Relaxed surfaces of NbGaSi (Cmcm)

Miller indices refer to the conventional cell with roughly a = 3.6 Å, b = 14.1 Å, c = 3.6 Å. A slab's termination, or an adsorbate's site, needn't be the most stable one. Unless it was free, the lattice is the bulk crystal's, which may come from another functional.

A (192) slab (20 Ga, 20 Nb and 20 Si atoms), relaxed in r2SCAN:
60
Lattice="8.073 0 0 -1.6698 10.1538 0 0 0 26.0982" pbc="T T F"
Si 5.208 6.585 7.523
Ga 6.542 2.857 7.696
Nb -0.569 5.456 7.815
Ga 7.631 0.814 8.366
Ga 4.013 1.852 8.412
Si 1.95 5.367 8.444
Si 1.12 7.617 8.454
Nb -1.313 8.389 8.51
Nb 4.446 4.39 8.801
Ga 1.918 0.527 9.233
Nb 3.564 7.311 9.537
Si 6.841 4.148 9.815
Si 5.972 6.413 9.806
Ga 2.746 9.955 9.768
Nb 1.192 3.153 9.854
Ga 5.148 9.528 10.382
Nb 0.346 6.184 10.666
Si 3.592 2.976 10.823
Si 2.746 5.229 10.8
Nb 6.025 1.979 10.94
Ga -0.481 8.894 11.017
Ga 1.939 8.315 11.595
Nb 5.187 5.015 11.801
Si 0.389 1.749 11.872
Si -0.418 4.066 12.026
Nb 2.816 0.808 12.066
Ga 4.374 7.712 12.153
Ga 6.798 7.146 12.777
Nb 1.998 3.861 12.91
Si 5.238 0.61 12.989
Si 4.412 2.895 13.11
Nb 5.983 9.798 13.189
Ga 1.182 6.513 13.321
Ga 3.607 5.948 13.945
Nb 6.835 2.697 14.033
Si 0.326 9.593 14.072
Si 1.189 1.757 14.227
Nb 2.794 8.644 14.297
Ga 6.042 5.344 14.504
Ga 0.389 4.765 15.081
Nb 3.625 1.526 15.158
Si 6.059 0.53 15.276
Si 5.235 8.431 15.298
Nb -0.438 7.475 15.432
Ga 2.833 4.131 15.716
Nb 0.386 0.352 16.245
Ga 5.235 3.704 16.33
Si 2.008 7.246 16.292
Si 1.14 9.511 16.283
Nb 4.416 6.349 16.561
Ga -0.34 2.978 16.865
Nb 3.534 9.269 17.297
Nb 1.221 5.271 17.588
Si 6.861 6.043 17.644
Ga 5.638 1.653 17.686
Ga 2.02 2.691 17.733
Si 6.03 8.292 17.654
Nb 0.477 8.203 18.283
Ga 3.109 0.649 18.402
Si 2.773 7.075 18.575
